Relaxed structures from a DFT study of CH3NCCH2 adsorbed on Si-terminated CoSi2(111)

They can include metastable forms and reference structures, such as a clean host or a free molecule. Learned potentials proposed many of the starting structures, and made any amorphous part.

A slab (C3Co36H5NSi72), relaxed in rev-vdW-DF2 with the first 54 atoms held:
117
Lattice="11.3475 0 0 -5.6737 9.8272 0 0 0 27.5" pbc="T T F"
Si 0 2.184 6
Si 3.783 2.184 6
Si 7.565 2.184 6
Si -1.891 5.46 6
Si 1.891 5.46 6
Si 5.674 5.46 6
Si -3.782 8.735 6
Si 0 8.735 6
Si 3.783 8.735 6
Co 1.891 1.092 6.772
Co 5.674 1.092 6.772
Co 9.456 1.092 6.772
Co 0 4.368 6.772
Co 3.783 4.368 6.772
Co 7.565 4.368 6.772
Co -1.891 7.643 6.772
Co 1.891 7.643 6.772
Co 5.674 7.643 6.772
Si 0 0 7.544
Si 3.783 0 7.544
Si 7.565 0 7.544
Si -1.891 3.276 7.544
Si 1.891 3.276 7.544
Si 5.674 3.276 7.544
Si -3.783 6.552 7.544
Si 0 6.552 7.544
Si 3.783 6.552 7.544
Si 1.891 1.092 9.088
Si 5.674 1.092 9.088
Si 9.456 1.092 9.088
Si 0 4.368 9.088
Si 3.783 4.368 9.088
Si 7.565 4.368 9.088
Si -1.891 7.643 9.088
Si 1.891 7.643 9.088
Si 5.674 7.643 9.088
Co 0 0 9.861
Co 3.783 0 9.861
Co 7.565 0 9.861
Co -1.891 3.276 9.861
Co 1.891 3.276 9.861
Co 5.674 3.276 9.861
Co -3.783 6.552 9.861
Co 0 6.552 9.861
Co 3.783 6.552 9.861
Si 0 2.184 10.633
Si 3.783 2.184 10.633
Si 7.565 2.184 10.633
Si -1.891 5.46 10.633
Si 1.891 5.46 10.633
Si 5.674 5.46 10.633
Si -3.782 8.735 10.633
Si 0 8.735 10.633
Si 3.783 8.735 10.633
Si -1.861 3.26 12.191
Si 1.915 3.26 12.189
Si 5.703 3.258 12.189
Si -3.748 6.534 12.195
Si 0.023 6.536 12.183
Si 3.81 6.534 12.191
Si -5.644 9.801 12.191
Si -1.866 9.805 12.185
Si 1.914 9.805 12.194
Co 0.024 2.159 12.927
Co 3.805 2.17 12.94
Co 7.595 2.171 12.936
Co -1.863 5.438 12.943
Co 1.915 5.449 12.942
Co 5.698 5.443 12.939
Co -3.759 8.718 12.945
Co 3.807 8.716 12.94
Co 0.02 8.716 12.957
Si 1.915 1.075 13.702
Si 5.693 1.079 13.68
Si 9.477 1.076 13.708
Si 0.024 4.353 13.694
Si 3.804 4.359 13.7
Si 7.59 4.359 13.716
Si -1.873 7.624 13.722
Si 1.904 7.631 13.707
Si 5.695 7.631 13.715
Si 0.025 2.163 15.234
Si 3.796 2.2 15.25
Si 7.595 2.181 15.248
Si 5.692 5.444 15.248
Si 1.925 5.436 15.255
Si -1.849 5.455 15.27
Si -3.762 8.722 15.267
Si -0.017 8.702 15.279
Si 3.795 8.72 15.253
Co 1.91 1.077 16.003
Co 5.691 1.089 15.96
Co 9.482 1.081 16.013
Co 0.032 4.338 15.983
Co 3.809 4.368 16.011
Co 7.596 4.359 16.026
Co 1.889 7.629 16.009
Co 5.684 7.638 16.026
Co -1.913 7.612 16.079
Si 7.58 0 16.634
Si 0.01 0 16.686
Si 3.795 0.063 16.705
Si -1.866 3.257 16.676
Si 1.908 3.258 16.678
Si 5.695 3.264 16.676
Si 7.521 6.518 16.672
Si 3.787 6.552 16.688
Si 0.066 6.485 16.777
C -1.497 7.865 17.932
N -1.561 9.131 18.333
C -0.727 6.799 18.574
H -1.3 5.873 18.728
H -0.096 7.047 19.439
H 5.683 0.016 19.565
C -1.078 9.665 19.602
H 4.09 0.794 19.793
H -1.306 8.966 20.419

A slab (C3Co36H5NSi72), relaxed in rev-vdW-DF2 with the first 54 atoms held:
117
Lattice="11.3475 0 0 -5.6737 9.8272 0 0 0 27.5" pbc="T T F"
Si 0 2.184 6
Si 3.783 2.184 6
Si 7.565 2.184 6
Si -1.891 5.46 6
Si 1.891 5.46 6
Si 5.674 5.46 6
Si -3.782 8.735 6
Si 0 8.735 6
Si 3.783 8.735 6
Co 1.891 1.092 6.772
Co 5.674 1.092 6.772
Co 9.456 1.092 6.772
Co 0 4.368 6.772
Co 3.783 4.368 6.772
Co 7.565 4.368 6.772
Co -1.891 7.643 6.772
Co 1.891 7.643 6.772
Co 5.674 7.643 6.772
Si 0 0 7.544
Si 3.783 0 7.544
Si 7.565 0 7.544
Si -1.891 3.276 7.544
Si 1.891 3.276 7.544
Si 5.674 3.276 7.544
Si -3.783 6.552 7.544
Si 0 6.552 7.544
Si 3.783 6.552 7.544
Si 1.891 1.092 9.088
Si 5.674 1.092 9.088
Si 9.456 1.092 9.088
Si 0 4.368 9.088
Si 3.783 4.368 9.088
Si 7.565 4.368 9.088
Si -1.891 7.643 9.088
Si 1.891 7.643 9.088
Si 5.674 7.643 9.088
Co 0 0 9.861
Co 3.783 0 9.861
Co 7.565 0 9.861
Co -1.891 3.276 9.861
Co 1.891 3.276 9.861
Co 5.674 3.276 9.861
Co -3.783 6.552 9.861
Co 0 6.552 9.861
Co 3.783 6.552 9.861
Si 0 2.184 10.633
Si 3.783 2.184 10.633
Si 7.565 2.184 10.633
Si -1.891 5.46 10.633
Si 1.891 5.46 10.633
Si 5.674 5.46 10.633
Si -3.782 8.735 10.633
Si 0 8.735 10.633
Si 3.783 8.735 10.633
Si -1.868 3.26 12.189
Si 1.92 3.258 12.189
Si 5.704 3.26 12.191
Si -3.76 6.536 12.183
Si 0.027 6.534 12.191
Si 3.817 6.534 12.195
Si -5.649 9.805 12.185
Si -1.869 9.805 12.194
Si 1.92 9.801 12.191
Co 0.022 2.17 12.94
Co 3.812 2.171 12.936
Co 7.588 2.159 12.927
Co -1.868 5.449 12.942
Co 1.916 5.443 12.939
Co 5.702 5.438 12.943
Co 0.024 8.716 12.94
Co 3.806 8.718 12.945
Co -3.763 8.716 12.957
Si 1.91 1.079 13.68
Si 5.694 1.076 13.708
Si 9.48 1.075 13.702
Si 0.022 4.359 13.7
Si 3.807 4.359 13.716
Si 7.588 4.353 13.694
Si -1.878 7.631 13.708
Si 1.912 7.631 13.716
Si 5.691 7.624 13.722
Si 0.013 2.2 15.25
Si 3.812 2.181 15.248
Si 7.589 2.163 15.234
Si 1.909 5.444 15.248
Si -1.858 5.436 15.255
Si 5.715 5.455 15.27
Si -3.8 8.702 15.279
Si 0.012 8.72 15.253
Si 3.803 8.722 15.267
Co 1.908 1.089 15.96
Co 5.699 1.081 16.013
Co 9.474 1.077 16.003
Co 7.596 4.338 15.983
Co 0.026 4.368 16.011
Co 3.813 4.359 16.026
Co -1.894 7.628 16.009
Co 1.901 7.638 16.026
Co 5.652 7.612 16.079
Si 3.797 0 16.634
Si 7.574 0 16.685
Si 0.012 0.063 16.705
Si -1.875 3.258 16.677
Si 1.912 3.264 16.676
Si 5.699 3.257 16.676
Si 3.738 6.518 16.672
Si 0.004 6.552 16.688
Si -3.717 6.485 16.778
C 6.066 7.865 17.932
N 6.001 9.131 18.334
C 6.835 6.798 18.575
H 6.261 5.873 18.727
H -3.882 7.045 19.441
H 1.892 0.031 19.56
C -4.866 9.666 19.603
H 0.292 0.788 19.8
H -5.08 8.961 20.418
